Relaxed structures: Fm-3m NdTe(100) on Im-3m Fe(100)

2 cells of NdTe(100) on 5 of Fe(100), with [010] along [02-1]; the film is strained by +0.7% and +0.7% in the plane and +0.1% along its normal. The learned potential PET-MAD placed the film on the substrate, for up to three pairs of terminations. DFT then relaxed up to 6 Å on each side of the interface, with the rest of the substrate held and the rest of the film rigid, and the same atoms of each slab alone.

The interface (45 Fe, 8 Nd and 8 Te atoms), relaxed in r2SCAN+rVV10:
61
Lattice="2.855 5.7099 0 -5.7099 2.855 0 0 0 38.4" pbc="T T F"
Fe 0 0 7.377
Fe -2.855 2.855 7.377
Fe 0 2.855 7.377
Fe -2.855 5.71 7.377
Fe 0 5.71 7.377
Fe -1.427 1.427 8.804
Fe -4.282 4.282 8.804
Fe -1.428 4.282 8.804
Fe 1.427 4.282 8.804
Fe -1.427 7.137 8.804
Fe 0 0 10.232
Fe -2.855 2.855 10.232
Fe 0 2.855 10.232
Fe -2.855 5.71 10.232
Fe 0 5.71 10.232
Fe -1.427 1.427 11.659
Fe -4.282 4.282 11.659
Fe -1.428 4.282 11.659
Fe 1.427 4.282 11.659
Fe -1.427 7.137 11.659
Fe 0 0 13.087
Fe -2.855 2.855 13.087
Fe 0 2.855 13.087
Fe -2.855 5.71 13.087
Fe 0 5.71 13.087
Fe -1.428 1.428 14.509
Fe -4.282 4.277 14.508
Fe -1.422 4.283 14.508
Fe 1.422 4.282 14.508
Fe -1.428 7.144 14.508
Fe -0.025 0.012 15.938
Fe -2.831 2.843 15.938
Fe -0.012 2.83 15.938
Fe -2.853 5.71 15.916
Fe 0.012 5.734 15.938
Fe -1.396 4.223 17.339
Fe -4.339 4.254 17.334
Fe 1.396 4.337 17.334
Fe -1.37 7.171 17.339
Fe -1.427 1.429 17.566
Fe -2.851 5.711 18.523
Fe 0.238 2.938 18.886
Fe -2.946 3.093 18.888
Fe -0.235 5.626 18.887
Fe -2.78 8.33 18.885
Nd -1.434 1.431 21.154
Nd -2.853 5.709 21.243
Te -4.288 2.858 21.294
Te 0.001 4.282 21.294
Nd -4.284 2.856 24.434
Nd -0.002 4.284 24.435
Te -1.43 1.429 24.458
Te -2.857 5.711 24.474
Te -4.283 2.858 27.554
Te -0.001 4.286 27.554
Nd -1.427 1.429 27.726
Nd -2.854 5.712 27.726
Nd -4.276 2.862 30.641
Nd 0.006 4.289 30.641
Te -1.421 1.433 31.078
Te -2.849 5.716 31.078

The strained slab of Fm-3m NdTe(100) alone (8 Nd and 8 Te atoms), relaxed in r2SCAN+rVV10:
16
Lattice="2.855 5.7099 0 -5.7099 2.855 0 0 0 24" pbc="T T F"
Te -4.288 2.876 6.956
Te -0.004 4.305 6.957
Nd -1.432 1.45 7.505
Nd -2.86 5.731 7.505
Nd -4.29 2.876 10.179
Nd -0.01 4.301 10.179
Te -1.436 1.446 10.571
Te -2.864 5.731 10.571
Te -4.297 2.873 13.543
Te -0.015 4.3 13.543
Nd -1.441 1.444 13.715
Nd -2.869 5.726 13.715
Nd -4.29 2.876 16.631
Nd -0.008 4.304 16.631
Te -1.435 1.448 17.068
Te -2.863 5.73 17.068
